Relaxed structures from a DFT study of the aqueous oxidation of the Si-Si bond of Si(OSiH3)3-SiH3 (a cluster model of silicon under its native oxide) by peracetic acid; 3 further explicit waters, multistep oxidation

They can include metastable forms and fragments. Learned potentials proposed many of the starting structures.

The reactants' complex (2 C, 22 H, 9 O and 5 Si atoms, singlet), relaxed in B3LYP-D4 in a continuum of water:
38
pbc="F F F"
Si -0.733 -1.88 1.612
O -0.174 -0.987 0.337
Si 0.379 -1.081 -1.196
O 0.753 0.444 -1.68
Si 0.315 1.52 -2.871
O -0.807 -1.635 -2.17
Si -2.414 -1.968 -2.352
Si 2.278 -2.426 -1.33
O 0.367 3.083 1.154
O -0.681 2.549 0.34
C -1.509 1.724 1.013
C -2.658 1.313 0.144
O -1.346 1.404 2.174
O 2.413 1.786 0.21
O 0.951 1.208 3.774
O 2.912 0.069 2.247
H -2.175 -1.612 1.801
H -0.533 -3.319 1.313
H 0.025 -1.512 2.826
H 0.791 1.016 -4.18
H 0.966 2.807 -2.55
H -1.156 1.672 -2.902
H -2.541 -3.126 -3.265
H -3.003 -2.293 -1.031
H -3.098 -0.789 -2.931
H 2.751 -2.51 -2.736
H 3.356 -1.845 -0.488
H 1.968 -3.794 -0.838
H 0.619 0.638 4.484
H -2.396 1.35 -0.92
H -3.486 2.018 0.326
H -2.985 0.306 0.43
H 2.641 1.115 0.905
H 1.98 1.275 -0.501
H 0.177 1.356 3.189
H 2.687 -0.847 2.028
H 1.182 2.586 0.792
H 2.185 0.387 2.839

The products' complex (2 C, 22 H, 9 O and 5 Si atoms, singlet), relaxed in B3LYP-D4 in a continuum of water:
38
pbc="F F F"
Si 1.183 2.679 0.625
O 0.787 1.075 0.63
Si -0.199 -0.074 1.183
O 0.155 -1.479 0.446
Si 1.468 -2.46 0.154
O -0.061 -0.243 2.783
Si 0.72 0.054 4.205
Si -3.231 0.239 1.582
O -1.744 0.304 0.837
O 0.743 1.578 -2.568
C 1.47 0.583 -2.536
C 2.96 0.665 -2.382
O 1.01 -0.648 -2.613
O -1.555 -0.931 -2.896
O -2.076 -2.745 -0.882
O -1.921 1.581 -1.809
H 1.323 3.139 2.028
H 2.469 2.83 -0.085
H 0.119 3.459 -0.045
H 2.665 -1.633 -0.109
H 1.138 -3.314 -1.004
H 1.697 -3.299 1.354
H 0.941 -1.238 4.894
H -0.128 0.935 5.039
H 2.018 0.713 3.929
H -3.216 1.094 2.791
H -4.217 0.742 0.602
H -3.534 -1.162 1.954
H -1.436 -2.342 -0.265
H 3.312 1.685 -2.575
H 3.459 -0.053 -3.048
H 3.212 0.387 -1.346
H -0.008 -0.705 -2.715
H -1.826 -1.593 -2.216
H -1.892 -0.068 -2.559
H -2.934 -2.684 -0.435
H -0.974 1.653 -2.066
H -1.896 1.275 -0.885

An intermediate (2 C, 22 H, 9 O and 5 Si atoms, singlet), relaxed in B3LYP-D4 in a continuum of water:
38
pbc="F F F"
Si -0.441 3.349 1.348
O 0.265 2.211 0.413
Si 0.057 0.794 -0.442
O 0.354 -0.545 0.505
Si 1.365 -1.06 1.678
O 1.727 0.853 -1.069
Si 2.835 2.059 -0.952
Si -0.634 0.787 -2.705
O -1.736 0.684 -0.138
O -2.078 0.675 1.287
C -2.475 -0.516 1.734
C -2.741 -0.479 3.211
O -2.592 -1.511 1.035
O 0.64 -3.22 -1.497
O -1.674 -2.265 -1.421
O 2.462 -1.562 -1.867
H -1.813 3.674 0.883
H 0.389 4.577 1.268
H -0.499 2.909 2.764
H 2.757 -0.59 1.461
H 1.353 -2.544 1.684
H 0.904 -0.571 3.003
H 4.019 1.641 -1.748
H 2.327 3.337 -1.512
H 3.28 2.297 0.445
H -2.086 0.687 -3.019
H 0.047 -0.31 -3.448
H -0.158 2.062 -3.319
H 0.83 -3.669 -0.655
H -1.905 -0.994 3.712
H -2.809 0.547 3.591
H -3.665 -1.034 3.424
H -0.323 -2.794 -1.431
H 1.391 -2.483 -1.654
H -1.954 -1.874 -0.556
H -2.312 -2.973 -1.604
H 2.21 -0.63 -1.6
H 2.684 -1.519 -2.81
